Relaxed structures from a DFT study of these cases:
- the reaction AcOH → OAc* + H* (by O-H scission; AcOH = acetic acid) on amorphous Ta2O5 with 4.7 OH per nm²
- the reaction OH* + AcOH → OAc* + H2O (AcOH = acetic acid) on amorphous Ta2O5 with 4.7 OH per nm²
- acetic acid adsorbed on amorphous Ta2O5 with 4.7 OH per nm²

They can include metastable forms and reference structures, such as a clean host or a free molecule. Learned potentials proposed many of the starting structures, and made any amorphous part.

A slab (C2H16O68Ta24), relaxed in r2SCAN+rVV10 with the first 49 atoms held:
110
Lattice="11.1278 0 0 -0.443 11.4116 0 0 0 30" pbc="T T F"
H 3.724 9.519 6
H 2.882 7.387 6.176
O 2.842 9.295 6.318
O 2.924 6.495 6.567
H 0.595 9.244 6.573
H 1.854 0.684 7.546
O 0.745 9.534 7.479
H 6.773 5.905 7.679
O 9.882 7.999 7.74
O 7.698 6.181 7.752
O 4.599 10.292 7.785
O 2.536 0.328 8.125
O 4.84 5.154 8.054
Ta 2.679 9.712 8.248
Ta 3.183 6.081 8.387
O 7.596 0.341 8.471
O 9.711 10.951 8.577
H 5.228 4.592 8.747
O 1.61 5.16 8.701
O 10.525 2.332 8.774
O 10.202 5.142 8.752
Ta 9.133 6.652 8.841
O 3.209 7.957 8.753
Ta 5.841 0.005 9.033
O 1.934 2.64 8.963
Ta 10.502 9.309 9.037
O 4.866 1.625 9.154
Ta 9.224 1.087 9.33
Ta 0.372 3.85 9.551
O 7.918 2.576 9.663
O 1.227 9.526 9.707
Ta 3.028 1.444 9.814
O 8.508 8.423 9.819
O 3.427 10.754 9.916
O -0.254 7.551 10.129
O 3.652 5.792 10.381
O 8.093 5.994 10.474
O 5.946 4.169 10.618
O 5.814 10.594 10.649
Ta 7.89 4.029 10.814
O 9.86 3.814 10.904
O 9.649 0.663 11.041
O 5.704 8.032 10.97
O 10.435 9.963 11.014
O 1.763 1.004 11.234
O 3.557 2.826 11.165
O 1.224 3.877 11.188
Ta 7.494 7.897 11.373
O 2.809 8.551 11.393
Ta 4.32 4.606 11.553
Ta 0.801 8.42 11.571
Ta 4.363 9.517 11.553
Ta -0.214 11.395 12.228
O 7.654 9.399 12.494
O 3.811 11.172 12.523
O -0.039 2.017 12.594
O 7.984 3.504 12.57
O 1.323 6.838 12.553
Ta 1.947 2.72 12.726
O 10.216 8.052 12.714
O 1.009 9.978 12.712
O 5.378 5.501 12.88
Ta 9.994 3.57 12.994
O 2.908 4.624 12.967
O 9.933 5.404 13.043
O 7.694 6.824 13.019
O 4.824 8.916 13.281
O 3.599 2.298 13.653
O 9.711 11.005 13.662
O 1.677 0.864 13.777
O 0.766 3.921 13.847
Ta 3.542 0.398 14.085
Ta 1.721 5.791 14.124
Ta 9.628 7.03 14.123
O 7.392 0.276 14.193
Ta 8.132 10.19 14.187
Ta 6.531 5.857 14.316
O 9.291 3.126 14.725
O 2.97 7.197 14.656
O 0.111 6.597 14.973
O 8.712 8.527 15
O 3.043 10.069 14.998
O 6.445 4.123 15.12
Ta 4.186 8.548 15.063
O 8.343 5.719 15.217
O 5.618 7.05 15.328
O 4.97 0.825 15.383
O 6.116 9.646 15.397
O 2.216 4.973 15.821
Ta 6.695 0.444 16.005
Ta 8.093 3.802 16.027
H 6.474 9.13 16.132
O 8.221 10.965 16.152
H 10.815 4.253 16.477
H 2.799 5.354 16.48
O 7.438 2.103 16.59
H 8.512 10.426 16.893
O 10 4.192 16.998
O 4.207 8.646 17.051
H 3.405 8.993 17.454
H 9.902 4.999 17.615
O 7.565 4.741 17.724
H 5.306 10.196 17.721
O 5.792 11.036 17.66
H 6.257 7.021 18.077
C 7.991 5.827 18.331
O 9.185 6.104 18.422
C 6.91 6.691 18.89
H 7.332 7.546 19.412
H 6.288 6.102 19.566

A slab (H12O66Ta24), relaxed in r2SCAN+rVV10 with the first 49 atoms held:
102
Lattice="11.1278 0 0 -0.443 11.4116 0 0 0 30" pbc="T T F"
H 3.724 9.519 6
H 2.882 7.387 6.176
O 2.842 9.295 6.318
O 2.924 6.495 6.567
H 0.595 9.244 6.573
H 1.854 0.684 7.546
O 0.745 9.534 7.479
H 6.773 5.905 7.679
O 9.882 7.999 7.74
O 7.698 6.181 7.752
O 4.599 10.291 7.785
O 2.536 0.328 8.125
O 4.84 5.154 8.054
Ta 2.679 9.712 8.248
Ta 3.183 6.081 8.387
O 7.596 0.341 8.471
O 9.711 10.951 8.577
H 5.228 4.593 8.747
O 1.61 5.16 8.701
O 10.525 2.332 8.774
O 10.202 5.142 8.752
Ta 9.133 6.652 8.841
O 3.209 7.957 8.753
Ta 5.841 0.005 9.033
O 1.934 2.64 8.963
Ta 10.502 9.309 9.037
O 4.866 1.625 9.154
Ta 9.224 1.087 9.33
Ta 0.371 3.85 9.551
O 7.918 2.576 9.663
O 1.227 9.525 9.707
Ta 3.028 1.444 9.814
O 8.508 8.423 9.819
O 3.427 10.754 9.916
O -0.254 7.551 10.129
O 3.652 5.793 10.381
O 8.093 5.995 10.474
O 5.946 4.169 10.618
O 5.814 10.594 10.649
Ta 7.89 4.029 10.814
O 9.86 3.814 10.904
O 9.649 0.663 11.041
O 5.704 8.032 10.97
O 10.435 9.963 11.014
O 1.763 1.004 11.234
O 3.557 2.826 11.165
O 1.224 3.877 11.188
Ta 7.494 7.897 11.373
O 2.809 8.551 11.393
Ta 0.811 8.429 11.544
Ta 4.328 4.613 11.551
Ta 4.378 9.512 11.611
Ta -0.209 11.406 12.216
O 1.217 6.76 12.402
O 7.703 9.412 12.463
O 3.758 11.202 12.509
O -0.043 2.032 12.558
O 8.009 3.508 12.586
Ta 1.952 2.716 12.716
O 10.201 8.101 12.715
O 0.994 9.985 12.723
O 5.369 5.527 12.884
Ta 10.041 3.595 12.976
O 2.923 4.592 12.952
O 9.952 5.433 12.998
O 7.692 6.829 13.002
O 4.824 9.002 13.342
O 3.566 2.274 13.68
O 9.698 11.112 13.692
O 1.615 0.87 13.769
O 0.792 3.927 13.839
Ta 1.75 5.84 14.012
Ta 3.459 0.362 14.077
Ta 9.653 7.024 14.086
O 3.08 7.149 14.203
Ta 8.194 10.158 14.156
O 6.694 11.3 14.243
Ta 6.478 5.966 14.327
O 9.403 3.172 14.752
O 0.153 6.669 14.91
O 8.651 8.492 14.967
O 2.89 10.058 15.008
Ta 3.993 8.526 15.145
O 8.326 5.686 15.159
O 6.274 4.302 15.262
O 5.665 7.262 15.277
O 4.808 0.777 15.466
O 2.331 5.288 15.82
Ta 8.014 3.785 15.858
Ta 6.515 0.348 16.058
O 5.408 9.697 16.142
O 7.348 2.047 16.221
O 7.99 10.757 16.17
H 1.84 4.635 16.326
H 6.085 9.1 16.484
H 2.97 6.871 16.751
O 3.327 7.781 16.758
H 8.388 10.305 16.918
O 8.538 4.226 17.618
O 6.361 0.176 17.966
H 8.429 3.671 18.394
H 5.494 10.862 18.428

A slab (C2H14O67Ta24), relaxed in r2SCAN+rVV10 with the first 49 atoms held:
107
Lattice="11.1278 0 0 -0.443 11.4116 0 0 0 30" pbc="T T F"
H 3.724 9.519 6
H 2.882 7.387 6.176
O 2.842 9.295 6.318
O 2.924 6.495 6.567
H 0.595 9.244 6.573
H 1.854 0.684 7.546
O 0.745 9.534 7.479
H 6.773 5.905 7.679
O 9.882 7.999 7.74
O 7.698 6.181 7.752
O 4.599 10.291 7.785
O 2.536 0.328 8.125
O 4.84 5.154 8.054
Ta 2.679 9.712 8.248
Ta 3.183 6.081 8.387
O 7.596 0.341 8.471
O 9.711 10.951 8.577
H 5.228 4.593 8.747
O 1.61 5.16 8.701
O 10.525 2.332 8.774
O 10.202 5.142 8.752
Ta 9.133 6.652 8.841
O 3.209 7.957 8.753
Ta 5.841 0.005 9.033
O 1.934 2.64 8.963
Ta 10.502 9.309 9.037
O 4.866 1.625 9.154
Ta 9.224 1.087 9.33
Ta 0.371 3.85 9.551
O 7.918 2.576 9.663
O 1.227 9.525 9.707
Ta 3.028 1.444 9.814
O 8.508 8.423 9.819
O 3.427 10.754 9.916
O -0.254 7.551 10.129
O 3.652 5.793 10.381
O 8.093 5.995 10.474
O 5.946 4.169 10.618
O 5.814 10.594 10.649
Ta 7.89 4.029 10.814
O 9.86 3.814 10.904
O 9.649 0.663 11.041
O 5.704 8.032 10.97
O 10.435 9.963 11.014
O 1.763 1.004 11.234
O 3.557 2.826 11.165
O 1.224 3.877 11.188
Ta 7.494 7.897 11.373
O 2.809 8.551 11.393
Ta 0.811 8.422 11.545
Ta 4.327 4.612 11.552
Ta 4.377 9.513 11.612
Ta -0.202 11.398 12.218
O 1.218 6.751 12.395
O 7.696 9.408 12.474
O 3.775 11.211 12.517
O -0.035 2.024 12.565
O 8.011 3.506 12.581
Ta 1.957 2.715 12.718
O 10.201 8.093 12.71
O 0.993 9.976 12.726
O 2.916 4.603 12.945
O 5.374 5.508 12.89
Ta 10.046 3.591 12.963
O 9.963 5.428 12.997
O 7.692 6.824 13
O 4.819 8.998 13.342
O 3.576 2.3 13.694
O 9.705 11.105 13.694
O 1.646 0.869 13.768
O 0.792 3.918 13.844
Ta 1.744 5.842 14.017
Ta 3.498 0.386 14.089
Ta 9.648 7.021 14.084
O 3.032 7.186 14.229
Ta 8.196 10.162 14.165
Ta 6.489 5.95 14.328
O 6.725 11.337 14.269
O 9.379 3.15 14.731
O 0.146 6.659 14.924
O 8.656 8.488 14.964
O 2.915 10.084 15.022
O 8.336 5.675 15.141
Ta 4.002 8.539 15.15
O 6.305 4.267 15.252
O 5.646 7.236 15.26
O 4.854 0.798 15.474
O 2.369 5.242 15.795
Ta 8.032 3.764 15.867
Ta 6.548 0.348 16.101
O 5.448 9.688 16.117
H 2.131 4.395 16.178
O 8.011 10.742 16.189
O 7.39 2.046 16.334
H 6.091 9.086 16.513
H 3.041 6.888 16.812
O 3.358 7.807 16.782
H 8.387 10.251 16.925
H -0.072 5.792 17.368
O 8.755 4.348 17.533
O 6.337 0.118 17.985
C 9.054 5.603 18.015
O 8.208 6.441 18.136
C 10.509 5.753 18.316
H 5.521 10.794 18.471
H 10.876 4.892 18.874
H 10.684 6.676 18.862

A slab (C2H14O67Ta24), relaxed in r2SCAN+rVV10 with the first 49 atoms held:
107
Lattice="11.1278 0 0 -0.443 11.4116 0 0 0 30" pbc="T T F"
H 3.724 9.519 6
H 2.882 7.387 6.176
O 2.842 9.295 6.318
O 2.924 6.495 6.567
H 0.595 9.244 6.573
H 1.854 0.684 7.546
O 0.745 9.534 7.479
H 6.773 5.905 7.679
O 9.882 7.999 7.74
O 7.698 6.181 7.752
O 4.599 10.292 7.785
O 2.536 0.328 8.125
O 4.84 5.154 8.054
Ta 2.679 9.712 8.248
Ta 3.183 6.081 8.387
O 7.596 0.341 8.471
O 9.711 10.951 8.577
H 5.228 4.592 8.747
O 1.61 5.16 8.701
O 10.525 2.332 8.774
O 10.202 5.142 8.752
Ta 9.133 6.652 8.841
O 3.209 7.957 8.753
Ta 5.841 0.005 9.033
O 1.934 2.64 8.963
Ta 10.502 9.309 9.037
O 4.866 1.625 9.154
Ta 9.224 1.087 9.33
Ta 0.372 3.85 9.551
O 7.918 2.576 9.663
O 1.227 9.526 9.707
Ta 3.028 1.444 9.814
O 8.508 8.423 9.819
O 3.427 10.754 9.916
O -0.254 7.551 10.129
O 3.652 5.792 10.381
O 8.093 5.994 10.474
O 5.946 4.169 10.618
O 5.814 10.594 10.649
Ta 7.89 4.029 10.814
O 9.86 3.814 10.904
O 9.649 0.663 11.041
O 5.704 8.032 10.97
O 10.435 9.963 11.014
O 1.763 1.004 11.234
O 3.557 2.826 11.165
O 1.224 3.877 11.188
Ta 7.494 7.897 11.373
O 2.809 8.551 11.393
Ta 0.809 8.424 11.546
Ta 4.328 4.612 11.552
Ta 4.377 9.513 11.61
Ta -0.2 11.402 12.214
O 1.212 6.758 12.406
O 7.694 9.41 12.472
O 3.772 11.207 12.516
O -0.037 2.026 12.569
O 8.002 3.493 12.569
Ta 1.953 2.721 12.722
O 10.189 8.093 12.713
O 0.99 9.976 12.728
O 5.373 5.525 12.881
Ta 10.028 3.582 12.973
O 2.918 4.599 12.954
O 9.936 5.42 13.023
O 7.692 6.824 13.007
O 4.83 8.994 13.337
O 3.578 2.292 13.685
O 9.711 11.104 13.694
O 1.644 0.867 13.769
O 0.784 3.925 13.842
Ta 1.745 5.842 14.02
Ta 3.494 0.385 14.087
Ta 9.646 7.024 14.094
O 3.066 7.16 14.213
Ta 8.198 10.169 14.158
Ta 6.495 5.939 14.323
O 6.735 11.356 14.266
O 9.322 3.14 14.713
O 0.15 6.68 14.914
O 8.652 8.501 14.974
O 2.927 10.076 15.016
Ta 4.01 8.527 15.14
O 6.333 4.213 15.16
O 8.328 5.693 15.2
O 5.652 7.215 15.277
O 4.856 0.802 15.473
O 2.314 5.287 15.829
Ta 8.023 3.775 15.905
Ta 6.552 0.361 16.093
O 5.461 9.687 16.092
O 8.018 10.764 16.182
H 1.802 4.647 16.33
O 7.399 2.051 16.377
H 6.14 9.09 16.429
H 2.993 6.893 16.769
O 3.345 7.804 16.768
H 8.412 10.297 16.923
O 9.536 4.102 17.386
O 7.491 4.661 17.828
O 6.332 0.085 17.98
C 8.701 4.621 18.206
H 5.437 10.746 18.37
H 9.864 5.962 19.331
C 9.15 5.156 19.513
H 9.684 4.377 20.057
H 8.308 5.52 20.093

A slab (H12O66Ta24), relaxed in r2SCAN+rVV10 with the first 49 atoms held:
102
Lattice="11.1278 0 0 -0.443 11.4116 0 0 0 30" pbc="T T F"
H 3.724 9.519 6
H 2.882 7.387 6.176
O 2.842 9.295 6.318
O 2.924 6.495 6.567
H 0.595 9.244 6.573
H 1.854 0.684 7.546
O 0.745 9.534 7.479
H 6.773 5.905 7.679
O 9.882 7.999 7.74
O 7.698 6.181 7.752
O 4.599 10.292 7.785
O 2.536 0.328 8.125
O 4.84 5.154 8.054
Ta 2.679 9.712 8.248
Ta 3.183 6.081 8.387
O 7.596 0.341 8.471
O 9.711 10.951 8.577
H 5.228 4.592 8.747
O 1.61 5.16 8.701
O 10.525 2.332 8.774
O 10.202 5.142 8.752
Ta 9.133 6.652 8.841
O 3.209 7.957 8.753
Ta 5.841 0.005 9.033
O 1.934 2.64 8.963
Ta 10.502 9.309 9.037
O 4.866 1.625 9.154
Ta 9.224 1.087 9.33
Ta 0.372 3.85 9.551
O 7.918 2.576 9.663
O 1.227 9.526 9.707
Ta 3.028 1.444 9.814
O 8.508 8.423 9.819
O 3.427 10.754 9.916
O -0.254 7.551 10.128
O 3.652 5.792 10.381
O 8.093 5.994 10.474
O 5.946 4.169 10.618
O 5.814 10.594 10.649
Ta 7.89 4.029 10.814
O 9.86 3.814 10.904
O 9.649 0.663 11.041
O 5.704 8.032 10.97
O 10.435 9.963 11.014
O 1.763 1.004 11.234
O 3.557 2.826 11.165
O 1.224 3.877 11.188
Ta 7.494 7.897 11.373
O 2.809 8.551 11.393
Ta 0.818 8.413 11.546
Ta 4.325 4.612 11.551
Ta 4.375 9.521 11.609
Ta -0.199 11.398 12.213
O 1.226 6.727 12.369
O 7.717 9.408 12.463
O 3.765 11.226 12.504
O -0.049 2.026 12.561
O 8.003 3.507 12.584
Ta 1.94 2.723 12.714
O 10.234 8.097 12.746
O 1.004 9.98 12.716
O 2.917 4.61 12.944
O 5.372 5.52 12.887
Ta 10.037 3.591 12.977
O 9.94 5.435 13.002
O 7.701 6.836 13.008
O 4.825 9.029 13.343
O 3.552 2.316 13.716
O 9.716 11.103 13.696
O 1.631 0.875 13.757
O 0.777 3.931 13.814
Ta 1.744 5.85 14.019
Ta 3.48 0.393 14.076
Ta 9.663 7.013 14.099
O 2.971 7.281 14.195
Ta 8.209 10.156 14.158
O 6.724 11.314 14.239
Ta 6.477 5.973 14.326
O 9.397 3.182 14.754
O 0.17 6.629 14.938
O 8.659 8.484 14.97
O 2.891 10.115 15.037
Ta 3.974 8.566 15.137
O 8.325 5.697 15.17
O 5.625 7.262 15.248
O 6.27 4.317 15.282
O 4.844 0.812 15.452
O 2.489 5.179 15.703
H 3.007 4.38 15.83
Ta 8.019 3.799 15.872
Ta 6.54 0.357 16.056
O 5.424 9.718 16.127
O 7.369 2.056 16.236
O 8.012 10.759 16.17
H 6.079 9.113 16.493
H 3.061 6.898 16.813
O 3.374 7.816 16.781
H 8.408 10.306 16.918
O 8.536 4.25 17.627
O 6.374 0.183 17.963
H 8.515 3.677 18.397
H 5.503 10.869 18.422

A slab (C2H14O67Ta24), relaxed in r2SCAN+rVV10 with the first 49 atoms held:
107
Lattice="11.1278 0 0 -0.443 11.4116 0 0 0 30" pbc="T T F"
H 3.724 9.519 6
H 2.882 7.387 6.176
O 2.842 9.295 6.318
O 2.924 6.495 6.567
H 0.595 9.244 6.573
H 1.854 0.684 7.546
O 0.745 9.534 7.479
H 6.773 5.905 7.679
O 9.882 7.999 7.74
O 7.698 6.181 7.752
O 4.599 10.291 7.785
O 2.536 0.328 8.125
O 4.84 5.154 8.054
Ta 2.679 9.712 8.248
Ta 3.183 6.081 8.387
O 7.596 0.341 8.471
O 9.711 10.951 8.577
H 5.228 4.593 8.747
O 1.61 5.16 8.701
O 10.525 2.332 8.774
O 10.202 5.142 8.752
Ta 9.133 6.652 8.841
O 3.209 7.957 8.753
Ta 5.841 0.005 9.033
O 1.934 2.64 8.963
Ta 10.502 9.309 9.037
O 4.866 1.625 9.154
Ta 9.224 1.087 9.33
Ta 0.371 3.85 9.551
O 7.918 2.576 9.663
O 1.227 9.525 9.707
Ta 3.028 1.444 9.814
O 8.508 8.423 9.819
O 3.427 10.754 9.916
O -0.254 7.551 10.129
O 3.652 5.793 10.381
O 8.093 5.995 10.474
O 5.946 4.169 10.618
O 5.814 10.594 10.649
Ta 7.89 4.029 10.814
O 9.86 3.814 10.904
O 9.649 0.663 11.041
O 5.704 8.032 10.97
O 10.435 9.963 11.014
O 1.763 1.004 11.234
O 3.557 2.826 11.165
O 1.224 3.877 11.188
Ta 7.494 7.897 11.373
O 2.809 8.551 11.393
Ta 0.806 8.444 11.539
Ta 4.329 4.611 11.559
Ta 4.378 9.507 11.611
Ta 0.229 0 12.22
O 1.249 6.767 12.41
O 7.696 9.414 12.464
O 3.778 11.193 12.52
O -0.037 2.029 12.553
O 8.012 3.528 12.587
Ta 1.958 2.711 12.716
O 10.205 8.088 12.689
O 0.993 9.987 12.721
O 5.387 5.462 12.921
Ta 10.05 3.6 12.96
O 2.919 4.596 12.958
O 10.001 5.438 12.999
O 7.692 6.825 12.997
O 4.793 8.956 13.342
O 3.571 2.275 13.681
O 9.693 11.115 13.687
O 1.624 0.868 13.771
O 0.793 3.914 13.831
Ta 1.706 5.842 13.995
Ta 3.472 0.358 14.084
Ta 9.653 7.034 14.085
Ta 8.18 10.171 14.157
O 6.683 11.309 14.24
O 3.068 7.069 14.348
Ta 6.5 5.938 14.356
O 9.398 3.139 14.719
O 0.171 6.739 14.897
O 8.654 8.503 14.956
O 2.905 10.04 14.989
O 8.376 5.679 15.122
Ta 4.021 8.521 15.161
O 5.684 7.256 15.277
O 6.327 4.36 15.412
O 4.8 0.786 15.472
Ta 8.113 3.783 15.902
O 2.151 5.108 15.861
Ta 6.525 0.38 16.068
O 5.433 9.696 16.11
O 7.349 2.059 16.232
O 7.992 10.783 16.165
H 6.103 9.115 16.491
H 2.953 2.766 16.6
C 1.507 4.33 16.703
O 0.312 4.443 16.94
O 3.39 7.895 16.853
H 8.416 10.381 16.927
H 2.966 7.038 16.976
C 2.388 3.307 17.362
O 8.834 4.171 17.57
H 9.813 4.273 17.613
O 6.325 0.156 17.956
H 1.805 2.624 17.975
H 3.13 3.818 17.98
H 5.469 10.832 18.411

A slab (C2H14O67Ta24), relaxed in r2SCAN+rVV10 with the first 49 atoms held:
107
Lattice="11.1278 0 0 -0.443 11.4116 0 0 0 30" pbc="T T F"
H 3.724 9.519 6
H 2.882 7.387 6.176
O 2.842 9.295 6.318
O 2.924 6.495 6.567
H 0.595 9.244 6.573
H 1.854 0.684 7.546
O 0.745 9.534 7.479
H 6.773 5.905 7.679
O 9.882 7.999 7.74
O 7.698 6.181 7.752
O 4.599 10.292 7.785
O 2.536 0.328 8.125
O 4.84 5.154 8.054
Ta 2.679 9.712 8.248
Ta 3.183 6.081 8.387
O 7.596 0.341 8.471
O 9.711 10.951 8.577
H 5.228 4.592 8.747
O 1.61 5.16 8.701
O 10.525 2.332 8.774
O 10.202 5.142 8.752
Ta 9.133 6.652 8.841
O 3.209 7.957 8.753
Ta 5.841 0.005 9.033
O 1.934 2.64 8.963
Ta 10.502 9.309 9.037
O 4.866 1.625 9.154
Ta 9.224 1.087 9.33
Ta 0.372 3.85 9.551
O 7.918 2.576 9.663
O 1.227 9.526 9.707
Ta 3.028 1.444 9.814
O 8.508 8.423 9.819
O 3.427 10.754 9.916
O -0.254 7.551 10.129
O 3.652 5.792 10.381
O 8.093 5.994 10.474
O 5.946 4.169 10.618
O 5.814 10.594 10.649
Ta 7.89 4.029 10.814
O 9.86 3.814 10.904
O 9.649 0.663 11.041
O 5.704 8.032 10.97
O 10.435 9.963 11.014
O 1.763 1.004 11.234
O 3.557 2.826 11.165
O 1.224 3.877 11.188
Ta 7.494 7.897 11.373
O 2.809 8.551 11.393
Ta 0.806 8.443 11.541
Ta 4.329 4.613 11.56
Ta 4.378 9.505 11.614
Ta 0.229 0 12.219
O 1.258 6.773 12.424
O 7.696 9.415 12.463
O 3.782 11.192 12.523
O -0.037 2.028 12.554
O 8.013 3.522 12.587
Ta 1.96 2.71 12.712
O 10.203 8.088 12.685
O 0.993 9.987 12.721
O 5.384 5.466 12.923
Ta 10.05 3.601 12.956
O 2.919 4.595 12.96
O 9.992 5.439 12.989
O 7.687 6.827 12.997
O 4.786 8.949 13.345
O 3.575 2.277 13.673
O 9.695 11.117 13.689
O 1.628 0.87 13.773
O 0.789 3.916 13.825
Ta 1.715 5.843 14.006
Ta 3.479 0.364 14.087
Ta 9.648 7.033 14.079
Ta 8.182 10.172 14.156
O 6.688 11.313 14.241
Ta 6.496 5.941 14.361
O 3.082 7.051 14.376
O 9.414 3.154 14.729
O 0.163 6.729 14.889
O 8.653 8.504 14.954
O 2.911 10.043 14.986
O 8.374 5.681 15.117
Ta 4.025 8.524 15.175
O 5.686 7.26 15.289
O 6.324 4.366 15.416
O 4.81 0.79 15.471
Ta 8.115 3.789 15.905
O 2.076 5.085 15.877
Ta 6.533 0.383 16.071
H 1.232 2.322 16.097
O 5.44 9.698 16.112
O 7.359 2.062 16.236
O 7.996 10.778 16.167
H 6.109 9.117 16.494
H 2.836 2.828 16.657
C 1.311 4.348 16.654
C 1.767 2.928 16.837
O 3.374 7.927 16.865
H 8.406 10.353 16.925
H 2.905 7.103 17.034
O 0.297 4.788 17.183
O 8.864 4.19 17.551
H 9.84 4.377 17.608
H 1.496 2.565 17.826
O 6.331 0.159 17.957
H 5.475 10.84 18.421

A slab (C2H16O68Ta24), relaxed in r2SCAN+rVV10 with the first 49 atoms held:
110
Lattice="11.1278 0 0 -0.443 11.4116 0 0 0 30" pbc="T T F"
H 3.724 9.519 6
H 2.882 7.387 6.176
O 2.842 9.295 6.318
O 2.924 6.495 6.567
H 0.595 9.244 6.573
H 1.854 0.684 7.546
O 0.745 9.534 7.479
H 6.773 5.905 7.679
O 9.882 7.999 7.74
O 7.698 6.181 7.752
O 4.599 10.291 7.785
O 2.536 0.328 8.125
O 4.84 5.154 8.054
Ta 2.679 9.712 8.248
Ta 3.183 6.081 8.387
O 7.596 0.341 8.471
O 9.711 10.951 8.577
H 5.228 4.593 8.747
O 1.61 5.16 8.701
O 10.525 2.332 8.774
O 10.202 5.142 8.752
Ta 9.133 6.652 8.841
O 3.209 7.957 8.753
Ta 5.841 0.005 9.033
O 1.934 2.64 8.963
Ta 10.502 9.309 9.037
O 4.866 1.625 9.154
Ta 9.224 1.087 9.33
Ta 0.371 3.85 9.551
O 7.918 2.576 9.663
O 1.227 9.525 9.707
Ta 3.028 1.444 9.814
O 8.508 8.423 9.819
O 3.427 10.754 9.916
O -0.254 7.551 10.129
O 3.652 5.793 10.381
O 8.093 5.995 10.474
O 5.946 4.169 10.618
O 5.814 10.594 10.649
Ta 7.89 4.029 10.814
O 9.86 3.814 10.904
O 9.649 0.663 11.041
O 5.704 8.032 10.97
O 10.435 9.963 11.014
O 1.763 1.004 11.234
O 3.557 2.826 11.165
O 1.224 3.877 11.188
Ta 7.494 7.897 11.373
O 2.809 8.551 11.393
Ta 4.322 4.606 11.554
Ta 0.816 8.441 11.56
Ta 4.334 9.572 11.613
Ta -0.211 11.403 12.227
O 7.679 9.399 12.497
O -0.053 2.026 12.552
O 8.01 3.552 12.598
O 1.357 6.827 12.554
Ta 1.962 2.698 12.7
O 10.271 8.063 12.742
O 1.015 9.98 12.704
O 3.73 11.101 12.661
O 5.404 5.445 12.906
Ta 10.041 3.594 12.966
O 2.921 4.622 12.952
O 10.003 5.428 12.986
O 7.725 6.819 13.026
O 4.812 8.829 13.292
O 3.608 2.286 13.619
O 1.634 0.877 13.716
O 9.764 10.984 13.693
O 0.795 3.912 13.83
Ta 1.737 5.799 14.093
Ta 9.661 7.012 14.113
O 7.526 0.284 14.206
Ta 8.175 10.156 14.187
Ta 3.485 0.458 14.265
Ta 6.558 5.831 14.327
O 9.41 3.106 14.749
O 2.99 7.116 14.744
O 0.144 6.553 14.986
O 8.752 8.482 15.02
Ta 4.195 8.531 15.084
O 3.099 10.039 15.074
O 8.403 5.642 15.172
O 5.12 0.83 15.284
O 6.408 4.18 15.298
O 5.675 7.036 15.33
O 6.156 9.635 15.339
O 2.329 4.77 15.769
H -0.003 0.307 15.917
Ta 6.762 0.399 16.01
Ta 8.15 3.734 15.958
O 2.658 1.258 16.095
H 6.497 9.104 16.071
O 8.265 10.876 16.193
H 1.777 3.551 16.298
H 3.033 5.137 16.308
C 1.528 1.57 16.528
O 7.483 2.062 16.585
O 1.156 2.788 16.7
C 0.52 0.53 16.853
H 8.49 10.266 16.9
O 4.32 8.589 17.066
H 0.567 11.031 17.191
H 4.752 7.85 17.504
H 10.915 0.893 17.568
O 8.82 4.329 17.621
O 5.755 10.993 17.627
H 9.492 5.004 17.749
H 5.186 10.202 17.683

A slab (H12O66Ta24), relaxed in r2SCAN+rVV10 with the first 49 atoms held:
102
Lattice="11.1278 0 0 -0.443 11.4116 0 0 0 30" pbc="T T F"
H 3.724 9.519 6
H 2.882 7.387 6.176
O 2.842 9.295 6.318
O 2.924 6.495 6.567
H 0.595 9.244 6.573
H 1.854 0.684 7.546
O 0.745 9.534 7.479
H 6.773 5.905 7.679
O 9.882 7.999 7.74
O 7.698 6.181 7.752
O 4.599 10.291 7.785
O 2.536 0.328 8.125
O 4.84 5.154 8.054
Ta 2.679 9.712 8.248
Ta 3.183 6.081 8.387
O 7.596 0.341 8.471
O 9.711 10.951 8.577
H 5.228 4.593 8.747
O 1.61 5.16 8.701
O 10.525 2.332 8.774
O 10.202 5.142 8.752
Ta 9.133 6.652 8.841
O 3.209 7.957 8.753
Ta 5.841 0.005 9.033
O 1.934 2.64 8.963
Ta 10.502 9.309 9.037
O 4.866 1.625 9.154
Ta 9.224 1.087 9.33
Ta 0.371 3.85 9.551
O 7.918 2.576 9.663
O 1.227 9.525 9.707
Ta 3.028 1.444 9.814
O 8.508 8.423 9.819
O 3.427 10.754 9.916
O -0.254 7.551 10.129
O 3.652 5.793 10.381
O 8.093 5.995 10.474
O 5.946 4.169 10.618
O 5.814 10.594 10.649
Ta 7.89 4.029 10.814
O 9.86 3.814 10.904
O 9.649 0.663 11.041
O 5.704 8.032 10.97
O 10.435 9.963 11.014
O 1.763 1.004 11.234
O 3.557 2.826 11.165
O 1.224 3.877 11.188
Ta 7.494 7.897 11.373
O 2.809 8.551 11.393
Ta 4.313 4.605 11.556
Ta 0.808 8.419 11.571
Ta 4.364 9.517 11.556
Ta -0.214 11.394 12.228
O 1.324 6.836 12.544
O 7.659 9.4 12.491
O 3.805 11.178 12.517
O -0.044 2.022 12.582
O 7.999 3.516 12.586
Ta 1.945 2.728 12.721
O 10.225 8.065 12.723
O 1.015 9.983 12.711
O 2.9 4.636 12.945
O 5.383 5.475 12.896
Ta 10.02 3.59 12.977
O 9.944 5.423 13.011
O 7.692 6.829 13.024
O 4.813 8.917 13.281
O 3.595 2.316 13.648
O 9.713 11.003 13.664
O 1.668 0.879 13.771
O 0.767 3.931 13.83
Ta 3.531 0.418 14.071
Ta 1.714 5.797 14.133
Ta 9.625 7.033 14.111
O 7.395 0.277 14.172
Ta 8.127 10.194 14.186
Ta 6.505 5.88 14.334
O 2.937 7.248 14.633
O 9.37 3.145 14.761
O 0.104 6.579 14.977
O 8.704 8.517 14.999
O 3.038 10.118 15.032
Ta 4.14 8.588 15.068
O 8.342 5.681 15.189
O 4.965 0.856 15.345
O 6.344 4.219 15.277
O 5.593 7.083 15.319
O 6.103 9.667 15.373
O 2.374 4.971 15.741
Ta 8.082 3.766 15.948
Ta 6.664 0.429 15.986
H 6.432 9.153 16.122
O 8.203 10.964 16.153
H 3.082 5.226 16.332
O 7.388 2.095 16.541
H 8.502 10.431 16.894
O 4.201 8.636 17.045
H 4.564 7.883 17.519
O 8.713 4.35 17.628
O 5.706 11.043 17.63
H 5.133 10.259 17.705
H 9.278 5.109 17.791
